Relaxed crystal structures

LiMgB (P63/mmc), relaxed in r2SCAN:
{"group": "P6_3/mmc", "cell": {"a": 3.106, "c": 22.22}, "sites": [["B", "2b", 0, 0, 0.25], ["B", "2c", "1/3", "2/3", 0.25], ["Mg", "4f", "1/3", "2/3", 0.6745], ["Li", "4f", "1/3", "2/3", 0.0592]]}

LiMgB (P63/mmc), relaxed in r2SCAN:
{"group": "P6_3/mmc", "cell": {"a": 3.044, "c": 22.211}, "sites": [["B", "2b", 0, 0, 0.25], ["B", "2c", "1/3", "2/3", 0.25], ["Li", "4f", "1/3", "2/3", 0.684], ["Mg", "4f", "1/3", "2/3", 0.0595]]}

NaMg2B2 (P63/mmc), relaxed in r2SCAN:
{"group": "P6_3/mmc", "cell": {"a": 3.158, "c": 18.331}, "sites": [["B", "4f", "1/3", "2/3", 0], ["Mg", "4e", 0, 0, 0.0897], ["Na", "2c", "1/3", "2/3", 0.25]]}
